Relaxed surfaces of Ga4Sc2O9 (C2/m)

Miller indices refer to the conventional cell with roughly a = 37.8 Å, b = 3.1 Å, c = 5.9 Å, beta = 102.9°. A slab's termination, or an adsorbate's site, needn't be the most stable one. Unless it was free, the lattice is the bulk crystal's, which may come from another functional.

A (100) slab with H2O added as an adsorbate (Ga16H2O37Sc8), relaxed in r2SCAN with the first 46 atoms held:
63
Lattice="-6.2596 0 0 -3.1298 -5.9094 0 0 0 31.3861" pbc="T T F"
O -6.26 -2.988 6.328
O -3.13 -2.988 6.328
O -6.26 -0.314 6.297
O -3.13 -0.314 6.297
Sc -4.695 -1.646 6.574
Sc -1.565 -1.646 6.574
Ga -6.26 -4.613 7.179
Ga -3.13 -4.613 7.179
O -7.825 -4.633 8.216
O -4.695 -4.633 8.216
O -4.695 -1.616 8.601
O -1.565 -1.616 8.601
Ga -6.26 -1.661 9.606
Ga -3.13 -1.661 9.606
Sc -7.825 -4.56 10.304
Sc -4.695 -4.56 10.304
O -6.26 -3.273 10.431
O -3.13 -3.273 10.431
O -6.26 -0.108 10.587
O -3.13 -0.108 10.587
O -7.825 -4.792 12.45
O -4.695 -4.792 12.45
O -4.695 -1.504 12.541
O -1.565 -1.504 12.541
Ga -6.26 -0.3 12.611
Ga -3.13 -0.3 12.611
Ga -7.825 -3.161 13.373
Ga -4.695 -3.161 13.373
O -6.26 -3.191 14.358
O -3.13 -3.191 14.358
O -6.26 -0.165 14.528
O -3.13 -0.165 14.528
Ga -4.695 -0.195 15.513
Ga -1.565 -0.195 15.513
Ga -6.26 -3.056 16.275
Ga -3.13 -3.056 16.275
O -4.695 -1.852 16.345
O -1.565 -1.852 16.345
O -7.825 -4.473 16.437
O -4.695 -4.473 16.437
O -6.26 -3.247 18.299
O -3.13 -3.247 18.299
O -6.26 -0.083 18.455
O -3.13 -0.083 18.455
Sc -7.825 -4.706 18.583
Sc -4.695 -4.706 18.583
Ga -6.279 -1.695 19.289
Ga -3.11 -1.694 19.288
O -4.694 -1.738 20.269
O -1.565 -1.738 20.326
O -7.826 -4.626 20.668
O -4.694 -4.627 20.665
Ga -6.259 -4.64 21.691
Ga -3.131 -4.642 21.693
Sc -4.694 -1.696 22.273
Sc -1.562 -1.667 22.424
O -3.156 -3.053 22.613
O -6.234 -3.048 22.605
O -6.242 -0.349 22.561
O -3.144 -0.35 22.555
H -2.345 -2.824 24.532
H -7.086 -2.793 24.645
O -1.604 -2.218 24.696

A (100) slab with H2O added as an adsorbate (Ga16H2O37Sc8), relaxed in r2SCAN with the first 46 atoms held:
63
Lattice="-6.2596 0 0 -3.1298 -5.9094 0 0 0 31.3861" pbc="T T F"
O -6.26 -2.988 6.328
O -3.13 -2.988 6.328
O -6.26 -0.314 6.297
O -3.13 -0.314 6.297
Sc -4.695 -1.646 6.574
Sc -1.565 -1.646 6.574
Ga -6.26 -4.613 7.179
Ga -3.13 -4.613 7.179
O -7.825 -4.633 8.216
O -4.695 -4.633 8.216
O -4.695 -1.616 8.601
O -1.565 -1.616 8.601
Ga -6.26 -1.661 9.606
Ga -3.13 -1.661 9.606
Sc -7.825 -4.56 10.304
Sc -4.695 -4.56 10.304
O -6.26 -3.273 10.431
O -3.13 -3.273 10.431
O -6.26 -0.108 10.587
O -3.13 -0.108 10.587
O -7.825 -4.792 12.45
O -4.695 -4.792 12.45
O -4.695 -1.504 12.541
O -1.565 -1.504 12.541
Ga -6.26 -0.3 12.611
Ga -3.13 -0.3 12.611
Ga -7.825 -3.161 13.373
Ga -4.695 -3.161 13.373
O -6.26 -3.191 14.358
O -3.13 -3.191 14.358
O -6.26 -0.165 14.528
O -3.13 -0.165 14.528
Ga -4.695 -0.195 15.513
Ga -1.565 -0.195 15.513
Ga -6.26 -3.056 16.275
Ga -3.13 -3.056 16.275
O -4.695 -1.852 16.345
O -1.565 -1.852 16.345
O -7.825 -4.473 16.437
O -4.695 -4.473 16.437
O -6.26 -3.247 18.299
O -3.13 -3.247 18.299
O -6.26 -0.083 18.455
O -3.13 -0.083 18.455
Sc -7.825 -4.706 18.583
Sc -4.695 -4.706 18.583
Ga -6.256 -1.695 19.285
Ga -3.134 -1.695 19.285
O -4.695 -1.741 20.301
O -1.565 -1.746 20.285
O -7.824 -4.618 20.668
O -4.695 -4.617 20.662
Ga -6.258 -4.65 21.697
Ga -3.132 -4.651 21.695
Sc -4.694 -1.696 22.342
Sc -1.565 -1.711 22.311
O -6.27 -0.378 22.516
O -3.119 -0.378 22.517
O -6.257 -3.057 22.619
O -3.132 -3.058 22.618
H -7.068 -4.028 24.441
H -2.322 -4.031 24.432
O -7.826 -4.42 24.889
